Relaxed crystal structures

YVSi (P4/nmm), relaxed in r2SCAN:
{"group": "P4/nmm", "origin": 2, "cell": {"a": 3.856, "c": 7.673}, "sites": [["V", "2a", 0.75, 0.25, 0], ["Si", "2c", 0.25, 0.25, 0.2166], ["Y", "2c", 0.25, 0.25, 0.6528]]}

MgCrSi (P4/nmm), relaxed in r2SCAN:
{"group": "P4/nmm", "origin": 2, "cell": {"a": 3.917, "c": 6.501}, "sites": [["Cr", "2a", 0.75, 0.25, 0], ["Si", "2c", 0.25, 0.25, 0.2402], ["Mg", "2c", 0.25, 0.25, 0.6587]]}

MgCrSi (P4/nmm), relaxed in PBEsol:
{"group": "P4/nmm", "origin": 2, "cell": {"a": 3.77, "c": 6.51}, "sites": [["Cr", "2a", 0.75, 0.25, 0], ["Si", "2c", 0.25, 0.25, 0.2342], ["Mg", "2c", 0.25, 0.25, 0.658]]}

LuVSi (P-62m), relaxed in r2SCAN:
{"group": "P-62m", "cell": {"a": 7.09, "c": 3.793}, "sites": [["Lu", "3g", 0.5962, 0, 0.5], ["V", "3f", 0.2458, 0, 0], ["Si", "2c", "1/3", "2/3", 0], ["Si", "1b", 0, 0, 0.5]]}

LiCr2AlSi2 (P4mm), relaxed in r2SCAN:
{"group": "P4mm", "cell": {"a": 3.818, "c": 6.141}, "sites": [["Cr", "2c", 0.5, 0, 0], ["Si", "1a", 0, 0, 0.2556], ["Si", "1b", 0.5, 0.5, 0.7402], ["Al", "1b", 0.5, 0.5, 0.3305], ["Li", "1a", 0, 0, 0.6665]]}

LiScCr2Si2 (P4mm), relaxed in r2SCAN:
{"group": "P4mm", "cell": {"a": 3.828, "c": 6.779}, "sites": [["Cr", "2c", 0.5, 0, 0], ["Si", "1a", 0, 0, 0.2432], ["Si", "1b", 0.5, 0.5, 0.7585], ["Sc", "1b", 0.5, 0.5, 0.352], ["Li", "1a", 0, 0, 0.6656]]}

LiScMg2Cr4Si4 (P4mm), relaxed in r2SCAN:
{"group": "P4mm", "cell": {"a": 5.487, "c": 6.621}, "sites": [["Cr", "4d", 0.2566, 0.2566, 0], ["Si", "2c", 0.5, 0, 0.2411], ["Si", "1a", 0, 0, 0.7655], ["Si", "1b", 0.5, 0.5, 0.7528], ["Sc", "1a", 0, 0, 0.3419], ["Li", "1b", 0.5, 0.5, 0.3444], ["Mg", "2c", 0.5, 0, 0.6568]]}

CaCrSi (P4/nmm), relaxed in r2SCAN:
{"group": "P4/nmm", "origin": 2, "cell": {"a": 4.204, "c": 7.019}, "sites": [["Cr", "2a", 0.75, 0.25, 0], ["Si", "2c", 0.25, 0.25, 0.2055], ["Ca", "2c", 0.25, 0.25, 0.6639]]}

Li2Cr3Si3 (P63/mcm), relaxed in r2SCAN:
{"group": "P6_3/mcm", "cell": {"a": 7.104, "c": 4.731}, "sites": [["Li", "4d", "1/3", "2/3", 0], ["Cr", "6g", 0.244, 0, 0.25], ["Si", "6g", 0.6073, 0, 0.25]]}

LiScMg2Cr4Si4 (P4/nmm), relaxed in r2SCAN:
{"group": "P4/nmm", "origin": 2, "cell": {"a": 3.884, "c": 26.387}, "sites": [["Cr", "4f", 0.75, 0.25, 0.1289], ["Cr", "4f", 0.75, 0.25, 0.3772], ["Si", "2c", 0.25, 0.25, 0.1895], ["Si", "2c", 0.25, 0.25, 0.4343], ["Si", "2c", 0.25, 0.25, 0.682], ["Si", "2c", 0.25, 0.25, 0.9331], ["Sc", "2c", 0.25, 0.25, 0.0415], ["Mg", "2c", 0.25, 0.25, 0.2924], ["Mg", "2c", 0.25, 0.25, 0.7857], ["Li", "2c", 0.25, 0.25, 0.5385]]}

LiScMg2Cr4Si4 (Pm), relaxed in r2SCAN:
{"group": "Pm", "cell": {"a": 6.617, "b": 4.074, "c": 7.536, "beta": 89.35}, "sites": [["Sc", "1a", 0.035, 0, 0.18], ["Li", "1a", 0.5395, 0, 0.3145], ["Mg", "1b", 0.4954, 0.5, 0.6692], ["Mg", "1b", 0.9924, 0.5, 0.8126], ["Cr", "1a", 0.1692, 0, 0.5569], ["Cr", "1b", 0.3646, 0.5, 0.052], ["Cr", "1b", 0.8655, 0.5, 0.4364], ["Cr", "1a", 0.667, 0, 0.9329], ["Si", "1a", 0.2942, 0, 0.8706], ["Si", "1b", 0.2408, 0.5, 0.3722], ["Si", "1b", 0.7391, 0.5, 0.1186], ["Si", "1a", 0.7939, 0, 0.6122]]}
